Relaxed point defects in N2C2Be7 (Fd-3m)

Each is one defect in a periodic cell, named by the atoms that it adds and removes. Nearby atoms may have rearranged, and its site needn't be the most stable one. Unless it was free, the lattice is the bulk crystal's, which may come from another functional.

One interstitial H atom (Be84C24HN24, charge +1), loosely relaxed in r2SCAN:
133
Lattice="8.3904 -4.1952 4.1952 8.3904 4.1952 -4.1952 4.1952 8.3904 4.1952" pbc="T T T"
N 8.431 4.236 -4.155
H 9.032 4.832 -3.56
N 10.47 4.179 -2.116
Be 9.434 5.242 -1.17
Be 13.485 3.146 -1.05
Be 11.533 5.104 -1.053
Be 9.3 7.342 -1.05
Be 11.533 7.337 -1.053
Be 3.169 1.178 -1.048
Be 11.531 1.185 -1.048
Be 5.096 3.146 -1.047
Be 7.34 3.143 -1.025
Be 9.565 3.149 -1.024
Be 7.343 5.373 -1.025
Be 11.543 9.579 -1.044
Be 9.442 1.042 -0.905
C 12.579 0 0
C 6.294 2.096 -0.003
N 10.482 2.098 0.002
C 14.67 2.104 0.001
C 8.387 4.194 0.003
N 12.579 4.194 -0.006
N 6.291 6.292 0
C 10.481 6.287 -0.008
C 12.582 8.381 -0.005
N 10.508 10.507 0.009
Be 3.144 3.147 0.913
Be 11.53 3.147 0.916
Be 7.343 7.342 0.902
Be 15.735 7.343 0.914
Be 9.442 -0.901 1.041
Be 3.03 1.045 1.043
Be 5.25 1.047 1.046
Be 13.581 1.05 1.048
Be 7.483 1.05 1.048
Be 5.242 3.28 1.047
Be 13.626 3.296 1.047
Be 11.667 5.24 1.042
Be 15.6 5.253 1.046
Be 13.635 7.186 1.045
Be 9.439 7.476 1.045
Be 11.4 9.425 1.044
Be 13.632 9.383 1.047
Be 11.522 11.521 0.995
Be 11.384 1.052 1.051
Be 15.684 1.098 1.096
Be 9.437 3.013 1.061
Be 7.203 5.245 1.059
Be 9.435 5.244 1.054
Be 13.683 11.486 1.098
Be 3.169 -1.047 1.179
Be 11.531 -1.048 1.187
Be 7.338 3.145 1.196
Be 15.733 3.17 1.18
Be 11.536 7.333 1.182
C 6.294 -0.001 2.096
N 10.484 0.004 2.1
C 14.67 0.001 2.103
C 4.19 2.091 2.091
N 8.39 2.101 2.102
C 12.58 2.1 2.098
N 16.765 2.082 2.08
N 6.29 4.191 2.1
C 10.485 4.195 2.097
N 14.684 4.199 2.092
N 4.205 6.311 2.117
C 8.387 6.293 2.098
N 12.583 6.288 2.091
C 16.787 6.297 2.1
N 10.489 8.386 2.094
C 14.684 8.385 2.098
N 8.391 10.487 2.096
C 12.586 10.475 2.101
Be 9.437 1.06 3.011
Be 5.242 5.23 3.006
Be 13.635 5.244 2.989
Be 9.45 9.44 3.004
Be 17.819 9.438 3.008
Be 7.34 -1.024 3.143
Be 9.568 -1.024 3.149
Be 7.339 1.194 3.144
Be 5.375 3.14 3.145
Be 11.535 3.147 3.146
Be 13.768 3.147 3.14
Be 15.734 5.111 3.143
Be 11.536 5.377 3.137
Be 5.187 7.326 3.132
Be 7.364 7.339 3.144
Be 9.581 7.339 3.143
Be 13.496 7.337 3.141
Be 15.732 7.341 3.145
Be 11.539 9.289 3.146
Be 11.532 0.916 3.151
Be 9.304 3.151 3.154
Be 7.343 5.093 3.152
Be 17.969 7.347 3.152
Be 5.242 1.045 3.279
Be 13.627 1.052 3.291
Be 9.441 5.244 3.281
Be 17.832 5.247 3.278
N 10.471 -2.113 4.18
C 8.39 0.004 4.194
N 12.581 0.001 4.199
N 6.292 2.096 4.193
C 10.491 2.103 4.202
N 8.396 4.196 4.202
C 12.586 4.194 4.188
N 16.785 4.197 4.19
C 6.297 6.279 4.196
N 10.491 6.292 4.192
C 14.684 6.294 4.19
C 8.394 8.388 4.192
N 12.587 8.389 4.193
Be 11.54 7.342 5.096
Be 9.434 -1.166 5.239
Be 9.44 1.057 5.245
Be 11.672 1.052 5.246
Be 13.632 3.01 5.232
Be 9.444 3.284 5.249
Be 7.489 5.238 5.248
Be 11.403 5.242 5.23
Be 13.634 5.244 5.188
Be 15.88 5.248 5.234
Be 9.45 7.203 5.243
Be 17.819 7.206 5.242
Be 11.542 3.151 5.387
C 10.487 0 6.291
N 10.509 4.207 6.313
C 14.688 4.197 6.279
N 8.391 6.292 6.291
C 12.588 6.299 6.28
Be 11.522 5.189 7.326
Be 13.683 5.293 7.29

One interstitial H atom (Be84C24HN24, charge -1), loosely relaxed in r2SCAN:
133
Lattice="8.3904 -4.1952 4.1952 8.3904 4.1952 -4.1952 4.1952 8.3904 4.1952" pbc="T T T"
Be 9.431 3.266 -3.137
N 10.492 4.195 -2.092
C 6.27 4.221 -2.048
Be 9.434 5.243 -1.189
Be 3.145 1.188 -1.057
Be 7.341 3.149 -1.082
Be 9.565 3.143 -1.05
Be 11.533 5.107 -1.05
Be 9.298 7.345 -1.054
Be 11.538 7.335 -1.054
Be 11.531 1.176 -1.041
Be 5.115 3.16 -1.045
Be 13.506 3.153 -1.039
Be 7.328 5.372 -1.044
Be 11.533 9.531 -1.049
Be 9.44 1.051 -0.919
N 0.11 0.006 0.002
N 8.395 0.003 -0.003
C 12.535 0.025 0.018
C 6.294 2.097 -0.003
N 10.482 2.109 0.003
C 14.662 2.149 0.019
C 8.391 4.198 -0.001
N 12.577 4.207 -0.001
C 10.487 6.298 -0.002
C 12.598 8.38 -0.004
N 10.486 10.381 -0.001
Be 11.461 11.618 0.727
Be 3.14 3.149 0.905
Be 11.534 3.151 0.915
Be 15.735 7.332 0.919
Be 7.341 7.35 0.906
Be 9.441 -0.914 1.046
Be 3.004 1.048 1.042
Be 5.242 1.047 1.043
Be 7.478 1.05 1.043
Be 11.383 1.056 1.049
Be 9.436 3.02 1.047
Be 5.241 3.282 1.047
Be 13.633 3.306 1.049
Be 7.21 5.249 1.048
Be 15.601 5.243 1.041
Be 9.438 5.251 1.048
Be 11.67 5.252 1.047
Be 13.638 7.206 1.043
Be 9.442 7.492 1.043
Be 13.639 9.438 1.048
Be 13.612 1.074 1.068
Be 15.851 1.064 1.059
Be 11.42 9.455 1.056
Be 3.147 -1.052 1.186
Be 11.53 -1.036 1.172
Be 7.339 3.147 1.169
Be 15.72 3.154 1.173
Be 11.539 7.348 1.184
N 4.195 -2.095 2.099
N 12.586 -2.09 2.096
C 6.293 0 2.092
N 10.483 0.004 2.1
C 4.195 2.096 2.092
N 8.387 2.099 2.093
C 12.576 2.112 2.105
N 16.777 2.101 2.096
N 6.293 4.195 2.091
C 10.485 4.202 2.098
N 14.681 4.203 2.1
C 8.393 6.295 2.094
N 12.587 6.297 2.095
C 16.773 6.282 2.081
N 10.492 8.39 2.101
C 14.689 8.386 2.092
C 12.597 10.479 2.103
Be 9.44 1.049 3.008
Be 5.244 5.246 3.008
Be 13.638 5.247 3.011
Be 9.444 9.447 3.005
Be 17.818 9.453 3.026
Be 7.342 -1.08 3.143
Be 9.561 -1.048 3.137
Be 11.53 0.913 3.146
Be 7.34 1.169 3.141
Be 5.383 3.146 3.145
Be 9.299 3.146 3.148
Be 11.536 3.15 3.138
Be 13.768 3.154 3.146
Be 7.341 5.103 3.147
Be 15.732 5.12 3.136
Be 11.538 5.384 3.148
Be 5.153 7.345 3.148
Be 7.353 7.342 3.142
Be 9.581 7.345 3.145
Be 13.514 7.345 3.144
Be 15.765 7.342 3.142
Be 11.546 9.311 3.142
Be 18.146 7.423 3.223
Be 9.431 -3.134 3.259
Be 5.242 1.052 3.273
Be 13.63 1.056 3.303
Be 9.441 5.245 3.287
Be 17.819 5.256 3.26
H 18.963 8.304 4.11
N 10.492 -2.092 4.187
C 8.389 -0.003 4.187
N 12.579 0.002 4.2
N 6.292 2.093 4.186
C 10.486 2.09 4.184
N 14.682 2.107 4.201
N 8.385 4.191 4.187
C 12.595 4.2 4.184
N 16.775 4.194 4.187
C 6.306 6.283 4.191
N 10.491 6.302 4.19
C 14.688 6.295 4.188
C 8.39 8.392 4.192
Be 11.547 7.342 5.113
Be 9.438 -1.185 5.235
Be 9.435 1.046 5.239
Be 11.667 1.051 5.242
Be 13.636 3.023 5.244
Be 7.482 5.239 5.242
Be 13.638 5.251 5.24
Be 15.874 5.25 5.233
Be 9.445 7.208 5.245
Be 11.535 3.151 5.335
Be 9.43 3.264 5.252
Be 11.422 5.257 5.253
Be 17.819 7.232 5.253
N 10.484 4.2 6.182
C 10.488 -0.01 6.28
N 12.585 2.101 6.292
C 14.696 4.198 6.28
C 12.596 6.302 6.278
Be 11.46 4.919 7.418

One interstitial H atom (Be182C52HN52, atomic moments summing to 0.6 μB), relaxed in r2SCAN:
287
Lattice="12.5857 0 -4.1952 4.1952 -12.5857 0 0 4.1952 -12.5857" pbc="T T T"
Be 11.537 3.146 -15.891
Be 13.616 -7.323 -15.713
Be 15.878 -7.339 -15.73
Be 13.629 -5.089 -15.726
Be 13.635 -1.185 -15.734
Be 11.408 1.039 -15.729
Be 11.537 -1.051 -15.596
C 12.581 -6.288 -14.678
C 10.487 -4.194 -14.682
N 14.682 -4.192 -14.68
N 12.586 -2.099 -14.683
N 10.49 -0.004 -14.679
N 8.388 2.097 -14.681
C 12.585 2.098 -14.683
N 6.29 4.196 -14.68
C 14.677 -8.384 -14.648
Be 9.438 -7.343 -13.766
Be 13.634 -3.144 -13.766
Be 9.44 1.047 -13.769
Be 11.533 -7.476 -13.63
Be 7.345 -7.206 -13.634
Be 15.733 -7.204 -13.628
Be 9.303 -5.244 -13.633
Be 11.535 -5.243 -13.632
Be 13.767 -5.24 -13.63
Be 7.342 -3.282 -13.635
Be 11.537 -3.011 -13.633
Be 9.574 -1.05 -13.633
Be 5.109 -1.05 -13.634
Be 7.342 -1.049 -13.635
Be 13.499 -1.048 -13.634
Be 11.537 0.912 -13.633
Be 7.342 1.181 -13.633
Be 5.377 3.147 -13.633
Be 9.3 3.145 -13.628
Be 11.539 3.144 -13.63
Be 13.629 -7.337 -13.479
Be 9.439 -3.146 -13.499
Be 5.245 1.048 -13.5
N 4.241 -8.386 -12.582
C 8.39 -8.391 -12.584
N 12.582 -8.39 -12.582
N 6.297 -6.29 -12.587
C 10.487 -6.293 -12.584
N 14.682 -6.29 -12.582
C 4.198 -4.193 -12.586
N 8.391 -4.195 -12.585
C 12.585 -4.194 -12.584
C 6.294 -2.098 -12.586
N 10.488 -2.099 -12.584
N 4.197 -0.001 -12.586
C 8.391 -0.001 -12.585
N 12.587 0 -12.585
C 2.102 2.095 -12.585
N 6.294 2.098 -12.586
C 10.487 2.095 -12.583
Be 11.536 -9.44 -11.669
Be 7.343 -5.244 -11.672
Be 3.147 -1.049 -11.672
Be 11.537 -1.049 -11.672
Be 13.634 -9.305 -11.535
Be 7.205 -7.342 -11.536
Be 9.438 -7.342 -11.535
Be 11.669 -7.342 -11.534
Be 15.599 -7.34 -11.535
Be 5.246 -5.377 -11.538
Be 13.634 -5.375 -11.534
Be 9.439 -5.11 -11.536
Be 3.014 -3.146 -11.537
Be 5.246 -3.146 -11.537
Be 7.478 -3.146 -11.538
Be 11.403 -3.147 -11.536
Be 13.634 -3.145 -11.536
Be 9.44 -1.184 -11.538
Be 5.245 -0.914 -11.537
Be 13.636 -0.913 -11.536
Be 1.05 1.048 -11.538
Be 3.284 1.049 -11.539
Be 7.207 1.048 -11.537
Be 9.439 1.047 -11.536
Be 11.673 1.048 -11.537
Be 5.245 3.012 -11.537
Be 1.059 3.277 -11.534
Be 15.733 -9.439 -11.401
Be 3.147 -5.238 -11.398
Be 11.536 -5.244 -11.401
Be 7.342 -1.049 -11.401
Be 3.15 3.147 -11.4
N 6.296 -8.392 -10.484
C 10.487 -8.391 -10.487
N 14.683 -8.389 -10.489
N 4.196 -6.291 -10.487
C 8.39 -6.293 -10.487
N 12.585 -6.293 -10.488
C 6.294 -4.195 -10.488
N 10.488 -4.197 -10.489
C 4.195 -2.098 -10.488
N 8.391 -2.099 -10.489
C 12.586 -2.097 -10.488
C 2.098 0 -10.488
N 6.293 0 -10.489
C 10.488 -0.001 -10.488
N 4.197 2.097 -10.488
C 8.391 2.097 -10.488
Be 5.245 -7.342 -9.573
Be 13.634 -7.341 -9.575
Be 9.441 -3.148 -9.576
Be 5.244 1.049 -9.575
Be 5.38 -9.44 -9.437
Be 9.303 -9.44 -9.438
Be 11.537 -9.44 -9.439
Be 13.77 -9.438 -9.44
Be 7.342 -7.478 -9.438
Be 11.537 -7.207 -9.438
Be 5.111 -5.244 -9.438
Be 7.342 -5.244 -9.438
Be 9.574 -5.245 -9.439
Be 13.498 -5.244 -9.438
Be 3.146 -3.279 -9.438
Be 11.536 -3.283 -9.44
Be 7.342 -3.012 -9.439
Be 3.147 -1.048 -9.439
Be 5.379 -1.049 -9.44
Be 9.303 -1.05 -9.442
Be 11.538 -1.049 -9.441
Be 7.342 0.912 -9.44
Be 3.147 1.184 -9.439
Be 11.537 1.184 -9.442
Be 9.439 -7.342 -9.304
Be 5.244 -3.147 -9.305
Be 13.634 -3.145 -9.303
Be 1.049 1.049 -9.304
Be 9.439 1.049 -9.303
N 14.685 -10.484 -8.394
C 4.197 -8.39 -8.389
N 8.391 -8.391 -8.389
C 12.586 -8.39 -8.391
C 6.294 -6.293 -8.389
N 10.488 -6.295 -8.391
C 14.683 -6.292 -8.391
N 4.194 -4.195 -8.391
C 8.391 -4.196 -8.39
N 12.586 -4.195 -8.391
C 2.098 -2.097 -8.39
N 6.292 -2.098 -8.391
C 10.488 -2.101 -8.395
C 4.196 0 -8.392
N 8.387 -0.002 -8.394
C 12.59 0.001 -8.396
N 2.098 2.097 -8.39
C 6.293 2.098 -8.391
Be 7.342 -9.44 -7.476
Be 15.733 -9.438 -7.478
Be 3.146 -5.243 -7.475
Be 11.536 -5.245 -7.478
Be 7.34 -1.05 -7.478
Be 9.438 -0.919 -7.352
Be 11.408 1.051 -7.353
Be 5.245 -9.575 -7.341
Be 13.635 -9.573 -7.343
Be 9.44 -9.304 -7.341
Be 5.245 -7.341 -7.341
Be 7.477 -7.342 -7.341
Be 11.403 -7.342 -7.342
Be 13.634 -7.341 -7.343
Be 9.441 -5.381 -7.342
Be 5.244 -5.108 -7.342
Be 13.634 -5.108 -7.341
Be 3.282 -3.146 -7.342
Be 7.206 -3.147 -7.342
Be 9.44 -3.148 -7.343
Be 11.672 -3.147 -7.343
Be 5.243 -1.184 -7.343
Be 3.013 1.049 -7.342
Be 5.244 1.049 -7.343
Be 7.477 1.048 -7.344
Be 11.537 -9.439 -7.208
Be 7.342 -5.244 -7.205
Be 3.147 -1.048 -7.207
Be 11.537 -1.048 -7.222
C 8.391 -10.488 -6.293
N 12.585 -10.487 -6.293
C 6.293 -8.391 -6.292
N 10.489 -8.391 -6.292
C 14.684 -8.389 -6.295
C 4.195 -6.292 -6.293
N 8.391 -6.294 -6.293
C 12.586 -6.293 -6.293
C 2.097 -4.194 -6.292
N 6.292 -4.196 -6.293
C 10.488 -4.2 -6.295
N 4.195 -2.098 -6.293
C 8.391 -2.097 -6.293
N 12.585 -2.098 -6.293
N 2.1 0 -6.294
C 6.293 0.001 -6.295
N 10.485 0.004 -6.339
N 0.001 2.097 -6.293
Be 13.633 -11.534 -5.39
Be 9.439 -7.343 -5.379
Be 5.243 -3.147 -5.379
Be 13.635 -3.147 -5.379
Be 1.05 1.048 -5.381
Be 15.733 -11.697 -5.245
Be 11.532 -11.4 -5.243
Be 5.109 -9.439 -5.244
Be 7.341 -9.439 -5.243
Be 9.572 -9.439 -5.243
Be 13.496 -9.434 -5.244
Be 15.735 -9.436 -5.246
Be 3.146 -7.477 -5.244
Be 11.536 -7.476 -5.243
Be 7.342 -7.207 -5.243
Be 3.146 -5.244 -5.243
Be 5.378 -5.244 -5.244
Be 9.303 -5.247 -5.244
Be 11.538 -5.247 -5.244
Be 13.77 -5.244 -5.242
Be 7.34 -3.283 -5.244
Be 3.146 -3.011 -5.243
Be 11.537 -3.027 -5.243
Be 7.339 -1.051 -5.245
Be 1.185 -1.047 -5.244
Be 5.109 -1.049 -5.245
Be 9.599 -1.05 -5.244
Be 3.147 0.913 -5.244
Be 5.244 -7.341 -5.109
Be 13.634 -7.34 -5.11
Be 9.436 -3.155 -5.114
Be 5.243 1.05 -5.11
C 6.293 -10.488 -4.195
N 10.485 -10.485 -4.194
C 14.677 -10.453 -4.189
N 4.196 -8.389 -4.196
C 8.39 -8.389 -4.195
N 12.583 -8.387 -4.194
N 6.292 -6.293 -4.195
C 10.487 -6.292 -4.195
C 4.195 -4.195 -4.195
N 8.386 -4.199 -4.197
C 12.589 -4.2 -4.195
N 2.098 -2.097 -4.195
C 6.291 -2.1 -4.194
N 10.485 -2.143 -4.191
N 4.198 0 -4.196
C 8.358 0.006 -4.189
H 10.454 0.03 -4.168
Be 11.533 -9.436 -3.279
Be 7.341 -5.245 -3.282
Be 3.147 -1.047 -3.282
Be 5.246 -11.537 -3.149
Be 7.479 -11.538 -3.147
Be 11.384 -11.533 -3.142
Be 9.437 -9.571 -3.146
Be 5.244 -9.303 -3.147
Be 3.282 -7.34 -3.147
Be 7.207 -7.341 -3.147
Be 9.438 -7.34 -3.146
Be 11.669 -7.34 -3.146
Be 5.243 -5.379 -3.147
Be 9.439 -5.106 -3.146
Be 3.012 -3.146 -3.146
Be 5.243 -3.148 -3.146
Be 7.476 -3.148 -3.148
Be 1.049 -1.182 -3.147
Be 9.436 -1.194 -3.142
Be 5.242 -0.914 -3.146
Be 7.341 -9.439 -3.011
Be 3.146 -5.244 -3.011
Be 7.336 -1.049 -3.008
C 4.195 -10.489 -2.098
N 8.392 -10.488 -2.098
N 6.293 -8.39 -2.098
N 4.195 -6.292 -2.098
C 8.39 -6.292 -2.098
N 2.098 -4.195 -2.098
C 6.293 -4.196 -2.098
C 4.196 -2.098 -2.098
C 2.103 0.002 -2.101
Be 5.245 -7.341 -1.185
Be 5.38 -9.438 -1.049
Be 3.147 -7.207 -1.048
Be 3.147 -3.283 -1.048
Be 0.928 -1.049 -1.049
Be 3.149 -1.049 -1.049
Be 5.254 -11.534 -0.92
N 2.099 -6.295 0.001
